Relaxed structures from a DFT study of these cases:
- an O vacancy with added N near the interface of amorphous Al2O3 on amorphous InGaZnO4
- an O vacancy near the interface of amorphous Al2O3 on amorphous InGaZnO4

They can include metastable forms and reference structures, such as a clean host or a free molecule. Learned potentials proposed many of the starting structures, and made any amorphous part.

A periodic cell (Al52Ga20In20NO157Zn20, charge +2, net moment 1 μB), relaxed in r2SCAN:
270
Lattice="11 0 0 0 11 0 0 0 25.6374" pbc="T T T"
O 7.62 9.483 0.174
O 0.304 9.924 0.195
O 9.568 6.259 0.295
In 2.696 3.97 0.444
O 5.869 7.242 0.597
Zn 3.505 0.553 0.73
Zn 6.516 10.773 0.876
In 3.772 7.603 1.032
O 1.497 7.804 0.972
O 5.857 3.202 1.104
Ga 5.806 5.349 1.077
In 9.416 9.11 1.207
O 3.943 5.462 1.264
Zn 10.95 3.033 1.386
O 9.118 3.744 1.529
In 0.358 6.167 1.458
O 0.077 1.095 1.55
O 3.029 2.234 1.632
O 3.363 9.784 1.596
Zn 1.486 9.656 1.824
O 5.5 0.352 2.311
O 1.021 4.379 2.281
Ga 5.905 2.129 2.544
O 8.845 10.491 2.644
O 9.717 7.433 2.693
O 6.526 5.591 2.858
Ga 10.415 0.36 3.088
O 4.445 7.748 3.085
Zn 8.489 5.965 3.257
Ga 2.953 2.069 3.45
Zn 8.934 2.983 3.389
O 0.454 9.755 3.469
In 4.339 9.917 3.527
O 7.391 1.924 3.56
O 1.183 6.726 3.571
O 4.725 2.699 3.885
Zn 5.108 4.739 4.012
Ga 1.435 4.839 4.035
Ga 10.858 7.977 4.034
O 2.924 0.371 4.097
O 9.387 4.581 4.322
Zn 3.017 7.116 4.259
O 10.139 1.611 4.357
In 6.122 7.428 4.373
O 6.183 9.496 4.423
In 7.638 10.984 4.406
O 1.794 2.995 4.484
O 3.291 5.203 4.569
Zn 1.666 10.204 5.013
O 7.977 6.912 5.112
O 3.033 8.833 5.122
O 6.253 4.187 5.535
Ga 5.656 2.434 5.599
Zn 0.109 2.814 5.631
O 10.777 8.091 5.81
O 8.96 10.182 5.812
O 0.857 4.897 5.87
O 6.663 0.996 6.014
In 8.334 4.938 6.053
O 5.099 6.818 6.123
In 2.765 4.009 6.386
O 4.084 2.285 6.587
In 8.78 8.251 6.731
Zn 0.332 6.474 6.803
O 0.992 10.698 6.756
In 3.934 8.28 6.971
In 9.952 0.464 7.111
Zn 2.718 0.88 7.121
O 9.681 2.595 7.086
O 1.441 2.507 7.189
O 4.206 10.372 7.348
Zn 5.65 5.407 7.415
O 9.461 6.25 7.43
O 1.854 7.574 7.601
In 6.373 10.835 7.744
O 7.015 8.798 7.791
Ga 0.904 9.167 7.833
O 7.409 4.456 7.854
O 3.991 4.49 8.006
O 8.348 0.388 8.481
O 10.176 8.927 8.453
O 6 1.891 8.633
In 8.013 2.572 8.57
Ga 4.337 2.706 8.565
In 0.214 3.087 8.791
O 3.279 1.151 9.099
Zn 8.529 5.541 9.073
O 4.207 8.296 9.087
O 10.855 1.004 9.243
O 5.912 6.1 9.303
O 1.95 9.712 9.33
Ga 3.864 10.186 9.264
Zn 2.261 7.559 9.601
O 9.442 3.848 9.665
In 6.314 8.151 9.669
O 5.651 10.41 9.9
Zn 1.56 0.506 9.975
O 1.661 3.9 10.008
Ga 9.99 7.947 10.062
O 8.31 7.112 10.216
O 0.465 6.922 10.35
O 4.486 3.393 10.396
Ga 4.684 5.261 10.361
In 9.305 0.219 10.462
Zn 5.967 1.367 10.57
O 7.883 1.774 10.674
O 3.174 6.352 10.785
Ga 2.822 2.986 11.203
O 9.739 9.365 11.256
O 2.074 1.365 11.585
In 1.179 5.327 11.601
In 9.136 3.048 11.721
O 3.397 9.328 11.78
O 5.403 5.893 12.039
Zn 7.483 6.369 11.977
Ga 4.216 7.48 11.969
O 5.907 8.433 11.972
O 5.129 1.214 12.269
O 10.988 3.603 12.281
Zn 5.031 10.302 12.313
O 10.051 0.995 12.384
O 8.104 4.657 12.459
O 2.768 4.166 12.589
Ga 0.837 1.216 12.91
Ga 9.789 8.938 13.057
O 8.296 7.778 13.24
Ga 2.277 9.112 13.26
Zn 4.32 4.843 13.426
O 0.528 8.272 13.357
O 3.222 7.346 13.482
O 0.483 5.603 13.594
Ga 5.923 1.999 13.686
O 7.791 2.178 13.727
Ga 6.673 8.443 13.793
O 1.47 10.733 13.82
O 5.853 3.805 14.015
Al 0.026 3.966 14.078
Al 7.7 4.072 14.072
O 6.248 10.199 14.056
O 0.666 2.29 14.363
O 9.5 10.024 14.514
Al 0.616 6.982 14.584
In 9.313 1.145 14.797
O 9.379 3.772 14.848
O 7.421 5.582 15.048
O 3.051 9.23 15.074
O 5.703 7.598 15.223
O 4.083 5.678 15.326
Al 3.592 7.5 15.294
O 5.321 1.445 15.386
O 10.178 7.276 15.541
Al 1.86 10.43 15.571
O 1.928 6.754 15.691
Al 6.187 10.927 15.667
O 3.017 3.361 15.779
Al 5.779 5.693 15.826
O 0.639 4.232 15.937
Al 2.395 5.023 16.031
Al 8.637 6.506 15.994
Al 9.784 9.012 15.967
Al 1.348 2.478 16.068
O 7.833 0.325 16.22
O 2.187 0.957 16.287
O 8.157 8.266 16.303
Al 4.559 2.752 16.394
O 0.403 9.678 16.361
O 10.489 1.895 16.577
Al 9.783 3.608 16.676
O 5.704 4.103 16.784
O 5.519 9.744 16.784
Al 6.497 8.211 16.917
O 8.06 2.843 17.238
O 8.947 5.189 17.159
O 3.911 7.657 17.241
O 6.636 6.375 17.373
Al 7.272 4.37 17.591
O 2.674 10.129 17.72
Al 7.873 1.181 17.771
O 2.374 5.217 17.806
Al 4.15 9.306 17.796
O 4.232 1.902 17.899
O 1.517 2.578 18.033
Al 2.579 1.014 18.126
Al 0.932 9.565 18.077
Al 2.7 6.862 18.288
O 10.338 3.596 18.516
O 1.295 7.88 18.522
O 6.456 0.533 18.634
Al 10.855 1.809 18.597
O 10.176 9.107 18.625
O 6.769 8.485 18.693
O 0.828 0.219 18.811
O 9.279 0.872 18.788
Al 1.194 4.253 18.761
Al 7.232 6.781 19.124
O 7.486 4.713 19.324
O 8.977 6.791 19.311
Al 5.047 1.468 19.429
Al 9.446 5.008 19.361
Al 10.682 7.461 19.362
O 0.214 5.67 19.451
O 4.558 9.332 19.574
Al 9.473 10.351 19.657
O 3.546 6.693 19.837
Al 6.382 9.956 19.752
O 3.316 0.825 19.887
O 2.135 4.093 20.297
O 6.001 6.372 20.346
O 0.47 1.965 20.434
O 5.937 2.778 20.386
O 7.982 10.179 20.494
Al 4.872 7.751 20.638
Al 0.972 0.237 20.693
Al 6.136 4.601 20.733
O 2.005 9.736 20.808
O 5.562 0.306 20.886
Al 3.715 10.367 20.944
Al 3.039 5.447 20.984
O 9.596 4.716 21.118
O 0.01 7.618 21.087
O 10.422 10.467 21.085
O 6.218 8.748 21.397
Al 1.41 2.979 21.474
O 4.441 4.558 21.642
Al 6.534 1.633 21.676
Al 0.124 5.782 21.681
Al 1.639 8.177 21.734
O 3.667 8.318 21.903
O 1.9 6.353 21.952
Al 7.625 9.517 22.084
O 8.208 2.149 22.184
Al 8.697 3.881 22.335
O 7.091 4.683 22.3
O 1.03 0.458 22.529
O 2.766 2.401 22.499
O 0.637 4.091 22.535
Al 10.638 10.234 22.833
O 3.848 10.864 22.765
Al 4.205 3.314 22.878
O 9.124 9.071 22.924
O 7.107 0.022 23.053
O 5.58 2.182 23.092
Al 2.489 0.84 23.316
O 10.369 6.101 23.277
O 0.809 8.866 23.314
Al 4.268 7.982 23.512
Al 6.568 5.746 23.622
O 5.024 6.452 23.573
Al 9.372 7.452 23.613
Al 8.394 1.195 23.715
Al 5.373 10.853 23.666
O 7.608 7.17 23.865
O 9.294 3.848 24.02
O 9.939 0.442 24.113
O 5.521 9.137 24.122
Al 0.066 4.339 24.177
O 4.172 3.453 24.644
O 3.06 8.252 24.729
O 2.109 0.598 24.986
O 7.528 2.019 25.039
Al 5.692 2.488 25.038
Al 6.705 8.188 25.042
Al 1.364 8.658 24.977
O 0.419 2.705 25.137
O 6.815 4.806 25.142
O 5.196 0.713 25.23
O 1.158 5.192 25.323
Al 0.342 0.856 25.372
N 9.695 7.514 25.47
Ga 8.274 3.692 25.57

A periodic cell (Al52Ga20In20NO157Zn20, charge +3), relaxed in r2SCAN:
270
Lattice="11 0 0 0 11 0 0 0 25.6374" pbc="T T T"
O 7.59 9.585 0.15
O 0.251 9.91 0.192
In 2.69 3.967 0.453
O 5.887 7.308 0.643
Zn 3.513 0.548 0.774
O 1.466 7.824 0.938
In 3.782 7.621 1.034
Zn 6.485 10.781 0.964
O 5.854 3.235 1.097
Ga 5.812 5.391 1.068
In 9.378 9.086 1.073
O 3.944 5.488 1.224
Zn 10.964 3.034 1.399
O 0.023 1.095 1.538
O 9.167 3.85 1.53
In 0.388 6.159 1.465
O 3.003 2.229 1.64
O 3.329 9.76 1.594
Zn 1.461 9.641 1.856
O 5.38 0.391 2.303
O 1.048 4.371 2.279
Ga 5.874 2.154 2.538
O 9.743 7.347 2.51
O 8.835 10.383 2.632
O 6.506 5.593 2.855
Ga 10.365 0.32 3.065
O 4.415 7.745 3.095
Zn 8.469 5.911 3.222
O 7.426 1.86 3.422
Zn 8.937 2.973 3.384
Ga 2.93 2.059 3.464
O 1.161 6.719 3.546
O 0.414 9.726 3.46
In 4.296 9.913 3.551
O 4.708 2.699 3.891
Zn 5.089 4.748 4.023
Ga 1.419 4.831 4.047
Ga 10.793 7.944 3.958
O 2.859 0.354 4.087
O 10.12 1.585 4.328
O 9.387 4.567 4.316
Zn 2.991 7.111 4.27
In 6.117 7.433 4.349
O 6.167 9.505 4.385
In 7.635 10.978 4.394
O 1.769 2.99 4.491
O 3.271 5.203 4.575
O 7.991 6.918 5.041
Zn 1.609 10.17 5.02
O 3.008 8.83 5.125
O 6.261 4.176 5.508
Ga 5.623 2.442 5.618
Zn 0.09 2.778 5.628
O 10.718 8.062 5.729
O 8.938 10.191 5.816
O 0.842 4.907 5.874
O 6.647 1.004 5.981
In 8.322 4.948 6.039
O 5.105 6.82 6.112
In 2.736 4.016 6.404
O 4.055 2.289 6.59
In 8.763 8.253 6.709
Zn 0.309 6.5 6.779
O 0.973 10.691 6.765
In 3.931 8.279 6.964
In 9.936 0.45 7.133
Zn 2.698 0.877 7.122
O 9.665 2.581 7.079
O 1.419 2.502 7.19
O 4.194 10.375 7.341
Zn 5.639 5.421 7.425
O 9.434 6.262 7.411
O 1.831 7.589 7.587
In 6.363 10.839 7.726
O 7.393 4.462 7.839
O 6.995 8.795 7.771
Ga 0.907 9.185 7.873
O 3.984 4.494 8.004
O 10.166 8.923 8.436
O 8.326 0.387 8.488
O 5.986 1.89 8.618
In 7.997 2.577 8.564
Ga 4.322 2.708 8.57
In 0.197 3.084 8.794
O 3.267 1.15 9.1
Zn 8.509 5.549 9.062
O 4.192 8.293 9.077
O 10.839 1 9.252
O 5.904 6.101 9.313
Ga 3.857 10.188 9.26
O 1.948 9.717 9.354
Zn 2.257 7.54 9.589
O 9.426 3.856 9.655
In 6.303 8.158 9.661
O 5.643 10.407 9.891
Zn 1.548 0.515 9.984
O 1.655 3.884 10.008
Ga 9.979 7.945 10.05
O 8.297 7.117 10.21
O 0.454 6.916 10.334
O 4.48 3.39 10.398
Ga 4.679 5.258 10.376
In 9.283 0.226 10.473
Zn 5.955 1.364 10.564
O 7.867 1.786 10.672
O 3.165 6.349 10.79
Ga 2.818 2.976 11.21
O 9.728 9.365 11.245
O 2.069 1.357 11.601
In 1.174 5.32 11.59
In 9.117 3.063 11.716
O 3.391 9.326 11.792
Zn 7.47 6.374 11.972
Ga 4.203 7.479 11.978
O 5.896 8.431 11.977
O 5.389 5.892 12.051
O 5.125 1.211 12.271
O 10.974 3.598 12.276
Zn 5.022 10.301 12.321
O 10.031 0.996 12.395
O 8.087 4.665 12.468
O 2.761 4.159 12.592
Ga 0.822 1.207 12.914
Ga 9.779 8.933 13.043
O 8.284 7.777 13.246
O 0.521 8.268 13.342
Ga 2.267 9.114 13.264
Zn 4.305 4.843 13.436
O 3.21 7.342 13.495
O 0.501 5.59 13.588
Ga 5.908 2 13.692
O 7.777 2.184 13.734
Ga 6.657 8.438 13.796
O 1.441 10.723 13.835
O 5.835 3.805 14.033
Al 0.018 3.962 14.07
Al 7.685 4.072 14.079
O 6.236 10.193 14.069
O 0.646 2.281 14.368
O 9.496 10.024 14.502
Al 0.621 6.976 14.565
In 9.305 1.15 14.787
O 9.371 3.783 14.85
O 7.406 5.571 15.073
O 3.035 9.228 15.086
O 5.702 7.594 15.245
O 4.065 5.678 15.348
Al 3.574 7.499 15.305
O 5.312 1.442 15.396
O 10.17 7.266 15.502
Al 1.832 10.413 15.582
O 1.907 6.759 15.707
Al 6.182 10.926 15.675
O 3.007 3.36 15.802
Al 5.763 5.692 15.844
O 0.629 4.228 15.933
Al 9.777 8.995 15.928
Al 2.373 5.024 16.042
Al 8.644 6.497 15.981
Al 1.341 2.472 16.069
O 7.829 0.334 16.223
O 2.169 0.941 16.293
O 8.17 8.253 16.327
Al 4.554 2.749 16.405
O 0.382 9.642 16.394
O 10.486 1.905 16.594
Al 9.79 3.627 16.671
O 5.693 4.1 16.807
O 5.527 9.741 16.806
Al 6.507 8.208 16.933
O 8.953 5.207 17.175
O 3.884 7.662 17.249
O 8.07 2.861 17.25
O 6.623 6.371 17.404
Al 7.27 4.383 17.597
O 2.659 10.107 17.743
Al 7.874 1.196 17.77
O 2.314 5.235 17.822
Al 4.148 9.305 17.803
O 4.225 1.883 17.91
O 1.521 2.572 18.033
Al 2.568 1 18.119
Al 0.91 9.54 18.11
Al 2.687 6.869 18.301
O 10.37 3.631 18.521
Al 10.858 1.81 18.582
O 6.466 0.545 18.654
O 1.279 7.867 18.654
O 6.783 8.484 18.718
O 10.178 9.099 18.727
O 0.827 0.212 18.799
O 9.276 0.891 18.797
Al 1.197 4.231 18.789
Al 7.239 6.776 19.14
O 7.495 4.705 19.34
Al 5.051 1.482 19.438
Al 9.427 4.973 19.4
O 8.984 6.763 19.383
Al 10.645 7.473 19.476
O 0.23 5.664 19.627
O 4.562 9.335 19.587
Al 9.459 10.387 19.688
O 3.6 6.678 19.809
Al 6.392 9.963 19.768
O 3.276 0.831 19.91
O 2.192 4.06 20.291
O 0.511 1.964 20.421
O 5.943 2.783 20.417
O 6.036 6.376 20.386
O 7.978 10.188 20.538
Al 4.894 7.747 20.641
Al 1.027 0.241 20.66
Al 6.173 4.609 20.777
O 2.026 9.712 20.834
O 5.54 0.315 20.889
Al 3.096 5.427 20.944
Al 3.743 10.392 20.945
O 9.615 4.581 21.128
O 10.455 10.54 21.073
O 10.893 7.654 21.265
O 6.202 8.763 21.426
Al 1.504 2.912 21.462
Al 0.196 5.565 21.602
Al 6.532 1.621 21.694
O 4.472 4.574 21.668
Al 1.724 8.141 21.707
O 1.895 6.331 21.839
O 3.662 8.244 21.919
Al 7.623 9.494 22.132
O 8.199 2.129 22.216
O 7.137 4.71 22.344
Al 8.7 3.844 22.38
O 1.083 0.452 22.531
O 2.842 2.363 22.509
O 0.729 4.002 22.536
Al 10.621 10.392 22.816
O 3.86 10.829 22.773
Al 4.243 3.331 22.901
O 9.19 9.19 22.884
O 7.096 0.016 23.08
O 5.598 2.183 23.118
Al 10.12 7.678 23.07
O 10.508 6.002 23.202
Al 2.531 0.826 23.347
O 0.705 8.777 23.35
Al 4.312 7.969 23.521
O 5.129 6.473 23.608
Al 6.717 5.845 23.659
Al 5.373 10.854 23.697
Al 8.363 1.195 23.753
O 7.686 7.318 23.917
O 9.339 3.821 24.048
O 9.955 0.525 24.125
Al 0.102 4.363 24.15
O 5.499 9.155 24.151
O 4.179 3.466 24.659
O 3.065 8.25 24.7
O 2.098 0.482 24.996
Al 1.423 8.749 25.003
O 7.521 2.042 25.071
Al 5.678 2.478 25.06
N 9.608 7.482 25.105
Al 6.712 8.24 25.055
O 5.173 0.723 25.246
O 0.529 2.721 25.159
O 6.923 4.912 25.197
O 1.153 5.219 25.337
Al 0.351 0.885 25.388
Ga 8.287 3.697 25.591
O 9.695 6.348 25.594

A periodic cell (Al52Ga20In20NO157Zn20, charge +2, net moment 1 μB), relaxed in r2SCAN:
270
Lattice="11 0 0 0 11 0 0 0 25.6374" pbc="T T T"
Ga 8.454 3.887 0.162
O 7.489 9.454 0.189
O 10.72 9.118 0.416
In 2.622 3.934 0.523
Zn 6.761 0.232 0.641
O 5.808 7.09 0.615
Zn 3.511 0.506 0.679
O 9.214 5.469 0.974
O 5.798 3.163 1.138
Ga 5.737 5.199 1.111
In 3.703 7.469 1.054
O 3.903 5.328 1.35
O 0.148 0.783 1.4
In 0.168 6.184 1.446
O 9.021 2.814 1.534
O 3.29 9.734 1.457
O 2.922 2.14 1.608
In 8.874 9.004 1.57
Zn 1.401 9.403 1.629
Zn 10.932 2.836 1.674
O 1.716 7.505 1.683
O 5.539 0.323 2.142
O 1.011 4.344 2.174
Ga 5.798 2.078 2.572
O 9.54 7.479 2.716
O 8.664 10.673 2.702
Zn 8.453 5.689 2.846
O 6.453 5.502 2.858
Ga 10.391 0.274 3.015
O 4.414 7.686 3.082
Ga 2.891 1.988 3.431
O 0.354 9.674 3.404
In 4.319 9.857 3.365
Zn 8.781 2.839 3.485
O 7.118 1.974 3.847
O 0.802 6.522 3.813
O 4.599 2.696 3.861
Ga 1.297 4.733 4.045
Zn 4.948 4.742 4.006
Zn 2.739 7.116 3.994
O 2.927 0.287 4.052
Ga 10.702 7.97 4.102
O 10.192 1.61 4.203
O 9.258 4.538 4.207
O 6.137 9.469 4.329
O 1.701 2.913 4.429
In 6.086 7.376 4.366
O 3.136 5.211 4.542
In 7.551 10.967 4.54
Zn 1.622 10.145 4.938
O 2.931 8.735 5.046
O 7.959 6.996 5.123
Ga 5.702 2.415 5.52
O 6.149 4.22 5.511
Zn 0.097 2.647 5.667
O 8.95 10.161 5.844
O 0.759 4.723 5.936
In 8.245 5.03 5.934
O 10.764 8.123 5.89
O 5.111 6.782 6.135
O 6.657 0.988 6.158
In 2.738 3.959 6.359
O 4.104 2.256 6.541
Zn 0.298 6.391 6.729
O 0.993 10.638 6.72
In 8.733 8.229 6.765
In 3.865 8.213 6.885
Zn 2.747 0.807 7.079
O 9.709 2.42 7.106
O 1.472 2.409 7.192
In 9.956 0.304 7.272
O 4.181 10.303 7.322
Zn 5.624 5.331 7.383
O 9.427 6.237 7.393
O 1.83 7.471 7.58
Ga 0.883 9.066 7.735
O 7.43 4.406 7.763
O 6.996 8.796 7.821
In 6.33 10.813 7.839
O 3.95 4.45 7.992
In 8.012 2.533 8.52
Ga 4.312 2.662 8.515
O 10.167 8.947 8.462
O 8.312 0.337 8.591
O 5.99 1.887 8.671
In 0.218 3.033 8.764
Zn 8.507 5.519 9.015
O 4.196 8.228 9.034
O 3.276 1.102 9.077
Ga 3.828 10.109 9.234
O 10.837 0.97 9.324
O 5.93 6.016 9.291
O 1.927 9.646 9.272
O 9.433 3.827 9.618
Zn 2.243 7.523 9.572
In 6.28 8.078 9.637
O 5.582 10.382 9.947
Zn 1.569 0.435 9.956
O 1.619 3.903 10.002
Ga 9.977 7.969 10.077
O 8.307 7.096 10.196
O 4.468 3.363 10.374
Ga 4.67 5.231 10.354
O 0.449 6.942 10.383
In 9.269 0.242 10.563
Zn 5.925 1.463 10.585
O 7.865 1.809 10.721
O 3.166 6.341 10.784
Ga 2.799 2.986 11.164
O 9.737 9.373 11.305
O 2.036 1.376 11.549
In 1.189 5.346 11.607
In 9.123 3.126 11.685
O 3.406 9.314 11.752
O 5.388 5.878 12.029
Zn 7.476 6.397 11.962
Ga 4.212 7.465 11.971
O 5.923 8.404 11.981
Zn 5.083 10.295 12.184
O 5.138 1.214 12.286
O 10.949 3.683 12.301
O 10.046 1.036 12.49
O 8.093 4.698 12.486
O 2.779 4.158 12.562
Ga 0.857 1.27 12.921
Ga 9.814 8.928 13.106
O 8.317 7.773 13.27
Ga 2.312 9.14 13.253
Zn 4.318 4.832 13.428
O 0.568 8.298 13.399
O 3.239 7.379 13.505
Ga 5.949 2.014 13.678
O 0.605 5.624 13.661
O 7.81 2.228 13.772
Ga 6.696 8.469 13.79
O 1.525 10.783 13.799
O 5.853 3.818 14.045
O 6.306 10.229 14.039
Al 0.035 4.02 14.093
Al 7.712 4.104 14.1
O 0.738 2.38 14.359
Al 0.684 7.021 14.637
O 9.536 10.012 14.568
In 9.334 1.132 14.761
O 9.408 3.859 14.885
O 7.439 5.616 15.079
O 3.107 9.284 15.079
O 5.727 7.646 15.242
O 4.118 5.725 15.331
Al 3.643 7.553 15.306
O 5.346 1.466 15.378
Al 1.921 10.502 15.529
O 10.238 7.298 15.594
Al 6.224 10.954 15.644
O 3.05 3.413 15.769
Al 5.804 5.756 15.849
O 1.986 6.814 15.767
O 0.673 4.28 16.047
Al 8.681 6.531 15.998
Al 1.376 2.538 16.067
Al 2.463 5.077 16.066
Al 9.847 9.037 16.052
O 7.863 0.358 16.215
O 2.216 1.019 16.289
Al 4.611 2.811 16.346
O 8.2 8.278 16.331
O 0.492 9.737 16.329
O 10.514 1.927 16.569
Al 9.788 3.631 16.703
O 5.727 4.16 16.791
O 5.57 9.794 16.794
Al 6.537 8.256 16.927
O 8.933 5.224 17.208
O 8.062 2.882 17.261
O 3.985 7.71 17.302
O 6.636 6.434 17.408
Al 7.274 4.414 17.616
Al 7.92 1.211 17.757
Al 4.218 9.364 17.827
O 2.773 10.235 17.751
O 4.298 1.985 17.866
O 2.534 5.238 17.854
Al 1.03 9.647 18.026
Al 2.655 1.105 18.105
O 1.552 2.639 18.069
Al 2.74 6.915 18.303
O 1.384 7.996 18.486
O 10.198 9.129 18.487
O 6.505 0.59 18.642
Al 10.879 1.835 18.596
O 10.302 3.564 18.563
Al 1.151 4.357 18.633
O 6.806 8.564 18.709
O 0.866 0.261 18.807
O 9.318 0.865 18.779
O 0.091 5.778 18.837
Al 7.239 6.855 19.144
Al 10.733 7.476 19.201
O 7.504 4.796 19.35
Al 9.45 5.104 19.267
Al 5.127 1.578 19.389
O 8.97 6.899 19.418
O 4.622 9.41 19.626
Al 9.522 10.328 19.612
Al 6.441 10.035 19.754
O 3.397 0.979 19.864
O 3.394 6.835 19.98
O 5.94 6.439 20.312
O 5.981 2.88 20.377
O 1.804 4.412 20.407
O 0.476 1.97 20.461
O 8.046 10.21 20.504
Al 1.003 0.246 20.666
Al 6.153 4.693 20.746
Al 4.885 7.834 20.712
O 2.15 9.829 20.749
O 5.63 0.41 20.894
O 0.338 7.391 20.883
Al 3.812 10.56 20.892
O 10.524 10.316 21.027
O 9.729 4.816 21.098
Al 2.981 5.556 21.114
Al 1.341 3.048 21.484
O 6.25 8.8 21.468
O 4.385 4.607 21.627
Al 1.801 8.256 21.602
Al 6.54 1.766 21.701
Al 0.171 5.782 21.776
O 3.677 8.272 21.994
Al 7.679 9.562 22.086
O 8.254 2.168 22.248
Al 8.794 3.908 22.319
O 7.217 4.772 22.253
O 1.954 6.349 22.383
O 1.052 0.437 22.492
O 2.727 2.451 22.475
O 0.558 4.083 22.644
O 3.892 10.928 22.717
Al 10.771 10.144 22.808
Al 4.161 3.388 22.904
O 9.163 9.099 22.955
O 5.641 2.421 23.077
O 0.924 8.75 23.139
O 7.1 10.979 23.12
Al 2.502 0.846 23.288
O 10.533 6.368 23.374
O 5.254 6.472 23.518
Al 4.204 7.814 23.591
Al 6.742 5.695 23.697
Al 5.35 10.758 23.703
Al 8.406 1.152 23.768
Al 9.429 7.623 23.885
O 10.031 0.462 24.137
O 9.309 3.96 24.071
Al 1.252 7.112 24.138
O 7.762 7.121 24.18
Al 0.073 4.289 24.292
O 5.33 9.073 24.253
O 4.09 3.505 24.66
O 2.89 7.607 24.706
O 2.024 0.59 24.934
Al 5.737 2.616 25.001
O 5.12 0.808 25.11
O 7.507 1.855 25.108
O 6.781 4.577 25.108
Al 6.567 8.126 25.108
O 1.146 5.451 25.152
Al 0.362 1.073 25.288
O 0.529 2.869 25.296
N 10.687 7.979 25.297
